Relaxed structures: I4/mmm Na2HgO2(110) on P42/mnm SnO2(100)

2 cells of Na2HgO2(110) on 4 of SnO2(100), with [1-10] along [010]; the film is strained by +0.3% and −3.7% in the plane and +0.9% along its normal. The learned potential PET-MAD placed the film on the substrate, for up to three pairs of terminations. DFT then relaxed up to 6 Å on each side of the interface, with the rest of the substrate held and the rest of the film rigid, and the same atoms of each slab alone.

The interface (16 Hg, 32 Na, 96 O and 32 Sn atoms), relaxed in r2SCAN+rVV10:
176
Lattice="0 4.7519 0 -12.8193 0 0 0 0 51.2" pbc="T T F"
O -9.615 1.725 6.719
O -6.411 1.725 6.719
O -3.206 1.725 6.719
O -0.001 1.725 6.719
Sn -11.218 2.321 7.753
Sn -8.013 2.321 7.753
Sn -4.808 2.321 7.753
Sn -1.603 2.321 7.753
O -9.614 3.425 8.612
O -6.41 3.425 8.612
O -3.205 3.425 8.612
O 0 3.425 8.612
O -11.218 0.973 9.27
O -8.013 0.973 9.27
O -4.809 0.973 9.27
O -1.604 0.973 9.27
Sn -9.616 0.005 10.155
Sn -6.411 0.005 10.155
Sn -3.206 0.005 10.155
Sn -0.001 0.005 10.155
O -11.218 3.822 11.062
O -8.013 3.822 11.062
O -4.809 3.822 11.062
O -1.604 3.822 11.062
O -9.614 1.451 11.614
O -6.41 1.451 11.614
O -3.205 1.451 11.614
O 0 1.451 11.614
Sn -11.217 2.376 12.527
Sn -8.012 2.376 12.527
Sn -4.807 2.376 12.527
Sn -1.602 2.376 12.527
O -9.614 3.3 13.45
O -6.41 3.3 13.45
O -3.205 3.3 13.45
O 0 3.3 13.45
O -11.217 0.923 13.979
O -8.012 0.923 13.979
O -4.807 0.923 13.979
O -1.602 0.923 13.979
Sn -9.614 0 14.903
Sn -6.41 0 14.903
Sn -3.205 0 14.903
Sn 0 0 14.903
O -11.217 3.828 15.826
O -8.012 3.828 15.826
O -4.807 3.828 15.826
O -1.602 3.828 15.826
O -9.614 1.452 16.355
O -6.41 1.452 16.355
O -3.205 1.452 16.355
O 0 1.452 16.355
Sn -11.217 2.376 17.279
Sn -8.012 2.376 17.279
Sn -4.807 2.376 17.279
Sn -1.602 2.376 17.279
O -9.614 3.3 18.202
O -6.41 3.3 18.202
O -3.205 3.3 18.202
O 0 3.3 18.202
O -11.217 0.923 18.731
O -8.012 0.923 18.731
O -4.807 0.923 18.731
O -1.602 0.923 18.731
Sn -9.614 0 19.655
Sn -6.41 0 19.655
Sn -3.205 0 19.655
Sn 0 0 19.655
O -11.218 3.815 20.571
O -8.005 3.825 20.561
O -4.814 3.83 20.556
O -1.603 3.822 20.572
O -12.818 1.441 21.147
O -9.636 1.427 21.134
O -6.416 1.446 21.093
O -3.182 1.443 21.114
Sn -8.017 2.364 21.988
Sn -4.805 2.369 21.969
Sn -11.239 2.39 22.076
Sn -1.583 2.405 22.064
O -9.583 3.347 22.865
O -6.404 3.316 22.914
O -3.249 3.345 22.875
O 0.001 3.391 22.965
O -8.007 1.039 23.54
O -4.826 1.022 23.483
O -11.195 1.044 23.64
O -1.62 1.064 23.6
Sn -3.217 4.713 24.336
Sn -9.607 4.663 24.368
Sn -6.415 4.711 24.363
Sn -0.013 0.003 24.589
O -11.127 3.787 25.33
O -1.721 3.89 25.329
O -7.997 4.107 25.453
O -4.816 4.296 25.524
O -0.08 0.922 26.426
Hg -11.057 0.819 27.247
Na -0.601 2.949 27.191
Na -2.297 0.401 27.623
O -6.592 2.637 27.641
Hg -4.634 2.681 27.632
Na -8.733 2.977 27.553
Na -6.94 0.341 27.693
O -2.681 2.713 27.794
O -9.241 0.652 27.913
O -0.003 2.845 29.579
Hg -10.869 2.903 29.856
O -6.393 0.349 30.036
Hg -4.43 0.413 30.023
Na -6.725 2.756 30.015
Na -2.219 2.833 30.013
O -2.459 0.46 30.052
Na -0.277 0.451 30.086
Na -8.639 0.555 30.107
O -8.94 2.966 30.126
O -12.784 0.305 32.434
Na -6.681 0.376 32.433
Hg -10.829 0.457 32.432
Na -2.158 0.526 32.432
O -8.874 0.598 32.43
O -6.374 2.681 32.434
Hg -4.419 2.833 32.432
Na -0.271 2.752 32.433
Na -8.568 2.902 32.432
O -2.464 2.974 32.43
O -6.374 0.305 34.824
Na -0.271 0.376 34.822
Na -8.568 0.526 34.822
Hg -4.419 0.457 34.822
O -2.464 0.598 34.82
O -12.784 2.681 34.824
Hg -10.829 2.833 34.822
Na -6.681 2.752 34.822
Na -2.158 2.902 34.822
O -8.874 2.974 34.82
O -12.784 0.305 37.214
Na -6.681 0.376 37.212
Hg -10.829 0.457 37.212
Na -2.158 0.526 37.211
O -8.874 0.598 37.21
O -6.374 2.681 37.214
Hg -4.419 2.833 37.212
Na -0.271 2.752 37.212
Na -8.568 2.902 37.211
O -2.464 2.974 37.21
O -6.374 0.305 39.604
Na -0.271 0.376 39.602
Na -8.568 0.526 39.601
Hg -4.419 0.457 39.602
O -2.464 0.598 39.6
O -12.784 2.681 39.604
Hg -10.829 2.833 39.602
Na -6.681 2.752 39.602
Na -2.158 2.902 39.601
O -8.874 2.974 39.6
O -12.791 0.399 41.991
Na -6.667 0.409 41.996
Hg -10.831 0.455 41.995
O -8.872 0.507 41.99
Na -2.176 0.496 41.996
O -6.381 2.775 41.991
Hg -4.421 2.831 41.995
Na -0.257 2.785 41.996
Na -8.586 2.872 41.996
O -2.462 2.883 41.99
O -6.374 0.429 44.422
Na -0.29 0.435 44.356
Na -8.554 0.473 44.357
O -2.471 0.477 44.421
O -12.784 2.805 44.422
Na -6.7 2.811 44.356
Na -2.144 2.849 44.357
O -8.88 2.853 44.421
Hg -4.422 0.459 44.498
Hg -10.832 2.835 44.498

The strained slab of I4/mmm Na2HgO2(110) alone (16 Hg, 32 Na and 32 O atoms), relaxed in r2SCAN+rVV10:
80
Lattice="0 4.7519 0 -12.8193 0 0 0 0 30.24" pbc="T T F"
O -12.8 0.438 6.716
Hg -10.85 0.465 6.664
O -8.9 0.493 6.716
O -6.391 2.813 6.717
Hg -4.44 2.841 6.664
O -2.49 2.869 6.717
Na -6.714 0.447 6.769
Na -2.166 0.483 6.769
Na -0.305 2.824 6.769
Na -8.576 2.859 6.768
O -6.396 0.406 9.138
Na -0.27 0.424 9.137
Na -8.609 0.504 9.136
Hg -4.44 0.465 9.14
O -2.484 0.523 9.137
O -12.805 2.783 9.138
Hg -10.85 2.841 9.139
Na -6.68 2.8 9.137
O -8.893 2.898 9.137
Na -2.2 2.88 9.136
O -12.804 0.317 11.538
Na -6.702 0.387 11.536
Hg -10.85 0.468 11.536
Na -2.179 0.537 11.536
O -8.894 0.61 11.534
O -6.395 2.693 11.538
Hg -4.44 2.844 11.536
Na -0.292 2.763 11.536
Na -8.589 2.913 11.536
O -2.485 2.986 11.534
O -6.395 0.317 13.928
Na -0.292 0.387 13.926
Na -8.589 0.537 13.925
Hg -4.44 0.468 13.926
O -2.485 0.61 13.924
O -12.804 2.693 13.928
Hg -10.85 2.844 13.926
Na -6.702 2.763 13.926
Na -2.179 2.913 13.925
O -8.894 2.986 13.924
O -12.804 0.317 16.318
Na -6.702 0.387 16.316
Hg -10.85 0.468 16.316
Na -2.179 0.537 16.315
O -8.894 0.61 16.314
O -6.395 2.693 16.318
Hg -4.44 2.844 16.316
Na -0.292 2.763 16.316
Na -8.589 2.913 16.315
O -2.485 2.986 16.314
O -6.395 0.317 18.707
Na -0.292 0.387 18.706
Na -8.589 0.537 18.705
Hg -4.44 0.468 18.705
O -2.485 0.61 18.703
O -12.804 2.693 18.707
Hg -10.85 2.844 18.705
Na -6.702 2.763 18.706
Na -2.179 2.913 18.705
O -8.894 2.986 18.703
O -12.812 0.41 21.095
Na -6.688 0.421 21.1
Hg -10.852 0.467 21.099
O -8.893 0.519 21.094
Na -2.197 0.507 21.099
O -6.402 2.786 21.095
Hg -4.442 2.843 21.099
Na -0.278 2.797 21.1
Na -8.607 2.883 21.099
O -2.483 2.895 21.094
O -6.395 0.44 23.526
Na -0.311 0.447 23.46
Na -8.574 0.485 23.461
O -2.491 0.489 23.525
O -12.805 2.816 23.526
Na -6.721 2.823 23.46
O -8.901 2.865 23.525
Na -2.165 2.861 23.461
Hg -4.443 0.471 23.602
Hg -10.852 2.847 23.602
